Relaxed crystal structures

CsNaPbF6 (P312), relaxed in r2SCAN+rVV10:
{"group": "P312", "cell": {"a": 5.877, "c": 6.25}, "sites": [["Cs", "1a", 0, 0, 0], ["Na", "1d", "1/3", "2/3", 0.5], ["Pb", "1f", "2/3", "1/3", 0.5], ["F", "6l", 0.3938, 0.0264, 0.688]]}
